Relaxed structures: Fm-3m YP(100) on R-3m KLaTe2(11-20)

9 cells of YP(100) on 2 of KLaTe2(11-20), with [01-3] along [1-10-1]; the film is strained by −4.5% and −4.9% in the plane and +0.6% along its normal. The learned potential PET-MAD placed the film on the substrate, for up to three pairs of terminations. DFT then relaxed up to 6 Å on each side of the interface, with the rest of the substrate held and the rest of the film rigid, and the same atoms of each slab alone.

The interface (16 K, 16 La, 45 P, 32 Te and 45 Y atoms), relaxed in r2SCAN+rVV10:
154
Lattice="2.7088 8.0869 0 -13.5439 8.0869 0 0 0 44.8" pbc="T T F"
Te -1.179 2.324 6.925
Te -4.234 5.77 6.933
K -9.482 8.09 6.931
K -1.356 8.09 6.931
Te -6.596 10.411 6.925
Te -9.652 13.857 6.933
La -6.771 4.048 7.294
La 1.356 4.048 7.294
La -2.705 4.043 9.149
La -8.123 12.13 9.149
Te -8.168 5.888 9.33
Te -0.042 5.888 9.33
K -5.421 8.088 9.28
K 2.705 8.088 9.28
Te -10.796 10.292 9.328
Te -2.67 10.292 9.328
Te -1.354 2.264 11.659
La -6.772 4.044 11.659
La 1.354 4.043 11.659
Te -4.063 5.823 11.659
K -9.481 8.087 11.659
K -1.354 8.087 11.659
Te -6.772 10.351 11.659
Te -9.481 13.91 11.659
K 0 0 14.004
La -2.709 4.043 14.004
Te -8.126 5.823 14.004
Te 0 5.823 14.004
K -5.418 8.087 14.004
Te -10.835 10.351 14.004
Te -2.709 10.351 14.004
La -8.126 12.13 14.004
Te -1.354 2.264 16.35
La -6.772 4.044 16.35
La 1.354 4.043 16.35
Te -4.063 5.823 16.35
K -9.481 8.087 16.35
K -1.354 8.087 16.35
Te -6.772 10.351 16.35
Te -9.481 13.91 16.35
K 0 0 18.696
La -2.709 4.043 18.696
Te -8.126 5.823 18.696
Te 0 5.823 18.696
K -5.418 8.087 18.696
Te -10.835 10.351 18.696
Te -2.709 10.351 18.696
La -8.126 12.13 18.696
Te -1.369 2.228 21.015
La -6.772 4.043 21.042
Te -9.467 13.944 21.016
La 1.353 4.043 21.13
Te -4.069 5.832 21.071
K -1.326 8.008 21.09
K -9.511 8.164 21.089
Te -6.767 10.338 21.069
K 2.708 8.086 23.203
La -2.825 3.944 23.274
Te -8.112 5.881 23.258
Te -2.728 10.29 23.258
La -8.012 12.223 23.272
K -5.419 8.085 23.35
Te -0.113 5.632 23.463
Te -10.726 10.541 23.463
Y -4.068 12.129 25.791
P -1.358 1.399 26.072
P -9.488 14.773 26.081
P -3.995 4.133 26.153
P -6.851 12.038 26.151
Y -9.452 6.699 26.357
P -6.725 6.716 26.449
Y 1.306 6.726 26.401
Y -12.152 9.446 26.403
P -4.122 9.455 26.448
Y -1.394 9.472 26.355
P 1.349 4.042 26.613
Y -1.296 4.103 26.593
P -1.399 6.812 26.569
P -9.448 9.359 26.569
Y -9.55 12.068 26.591
Y -4.057 6.783 26.691
Y -6.789 9.388 26.691
Y -1.361 1.351 29.287
Y -4.089 4.048 29.299
P -1.373 4.048 29.35
P -9.496 6.703 29.257
Y -6.79 6.703 29.326
P 1.362 6.757 29.283
P -12.209 9.415 29.283
Y -4.057 9.468 29.326
P -1.35 9.467 29.256
P -9.473 12.123 29.349
Y -6.758 12.123 29.3
P -4.069 12.129 29.253
Y -9.485 14.82 29.284
Y 1.349 4.042 29.362
P -4.072 6.743 29.398
Y -1.347 6.765 29.356
Y -9.499 9.406 29.356
P -6.775 9.428 29.398
P -1.36 1.346 32.197
P -4.069 4.042 32.197
Y -1.36 4.042 32.197
P 1.349 4.042 32.197
Y -9.486 6.737 32.197
P -6.778 6.737 32.197
Y -4.069 6.737 32.197
P -1.36 6.737 32.197
Y 1.349 6.737 32.197
Y -12.195 9.433 32.197
P -9.486 9.433 32.197
Y -6.778 9.433 32.197
P -4.069 9.433 32.197
Y -1.36 9.433 32.197
Y -9.486 12.129 32.197
P -6.778 12.129 32.197
Y -4.069 12.129 32.197
P -9.486 14.824 32.197
P -1.36 4.045 35.039
P -9.487 6.741 35.039
P -4.069 6.741 35.039
P 1.349 6.741 35.039
P -12.195 9.437 35.039
P -6.778 9.437 35.039
P -1.36 9.437 35.039
P -9.487 12.132 35.039
P -4.069 12.132 35.039
Y -1.359 1.348 35.056
Y -4.067 4.044 35.056
Y 1.35 4.044 35.056
Y -6.776 6.739 35.056
Y -1.359 6.74 35.056
Y -9.485 9.435 35.056
Y -4.067 9.435 35.056
Y -6.776 12.131 35.056
Y -9.485 14.826 35.056
Y -1.358 4.044 37.821
Y -9.484 6.74 37.821
Y -4.067 6.74 37.821
Y 1.351 6.74 37.821
Y -12.193 9.435 37.821
Y -6.776 9.435 37.821
Y -1.358 9.435 37.821
Y -9.484 12.131 37.821
Y -4.067 12.131 37.821
P -1.357 1.349 37.957
P -4.066 4.045 37.957
P 1.351 4.045 37.957
P -6.775 6.741 37.957
P -1.357 6.741 37.957
P -9.484 9.436 37.957
P -4.066 9.436 37.957
P -6.775 12.132 37.957
P -9.484 14.828 37.957

The strained slab of Fm-3m YP(100) alone (45 P and 45 Y atoms), relaxed in r2SCAN+rVV10:
90
Lattice="2.7088 8.0869 0 -13.5439 8.0869 0 0 0 25.6" pbc="T T F"
P -1.361 1.343 7.004
P -4.07 4.039 7.003
P 1.348 4.039 7.003
P -6.778 6.734 7.004
P -1.36 6.735 7.004
P -9.487 9.43 7.004
P -4.069 9.431 7.004
P -6.778 12.126 7.003
P -9.487 14.822 7.004
Y -1.361 4.039 7.14
Y -9.487 6.734 7.14
Y -4.069 6.735 7.14
Y 1.348 6.734 7.14
Y -12.196 9.43 7.14
Y -6.778 9.43 7.14
Y -1.36 9.43 7.14
Y -9.487 12.126 7.14
Y -4.069 12.126 7.14
Y -1.361 1.343 9.921
Y -4.069 4.038 9.921
P -1.36 4.038 9.938
Y 1.348 4.038 9.921
P -9.487 6.734 9.938
Y -6.778 6.734 9.921
P -4.069 6.734 9.938
Y -1.36 6.734 9.921
P 1.348 6.734 9.938
P -12.195 9.43 9.938
Y -9.487 9.43 9.921
P -6.778 9.43 9.938
Y -4.069 9.43 9.921
P -1.36 9.43 9.938
P -9.487 12.125 9.938
Y -6.778 12.125 9.921
P -4.069 12.125 9.938
Y -9.487 14.821 9.921
P -1.36 1.342 12.8
P -4.069 4.038 12.8
Y -1.36 4.038 12.8
P 1.349 4.038 12.8
Y -9.487 6.733 12.8
P -6.778 6.733 12.8
Y -4.069 6.733 12.8
P -1.36 6.733 12.8
Y 1.349 6.733 12.8
Y -12.195 9.429 12.8
P -9.487 9.429 12.8
Y -6.778 9.429 12.8
P -4.069 9.429 12.8
Y -1.36 9.429 12.8
Y -9.487 12.124 12.8
P -6.778 12.124 12.8
Y -4.069 12.124 12.8
P -9.487 14.82 12.8
P -1.36 4.041 15.642
P -9.487 6.737 15.642
P -4.069 6.737 15.642
P 1.348 6.737 15.642
P -12.195 9.433 15.642
P -6.778 9.433 15.642
P -1.36 9.433 15.642
P -9.487 12.128 15.642
P -4.069 12.128 15.642
Y -1.359 1.344 15.66
Y -4.067 4.04 15.66
Y 1.35 4.04 15.66
Y -6.776 6.735 15.66
Y -1.359 6.735 15.66
Y -9.485 9.431 15.66
Y -4.067 9.431 15.66
Y -6.776 12.127 15.66
Y -9.485 14.822 15.66
Y -1.358 4.04 18.424
Y -9.484 6.736 18.424
Y -4.067 6.736 18.424
Y 1.351 6.736 18.424
Y -12.193 9.431 18.424
Y -6.776 9.431 18.424
Y -1.358 9.431 18.424
Y -9.484 12.127 18.424
Y -4.067 12.127 18.424
P -1.358 1.345 18.56
P -4.066 4.041 18.56
P 1.351 4.041 18.56
P -6.775 6.737 18.56
P -1.358 6.737 18.56
P -9.484 9.432 18.56
P -4.066 9.432 18.56
P -6.775 12.128 18.56
P -9.484 14.824 18.56
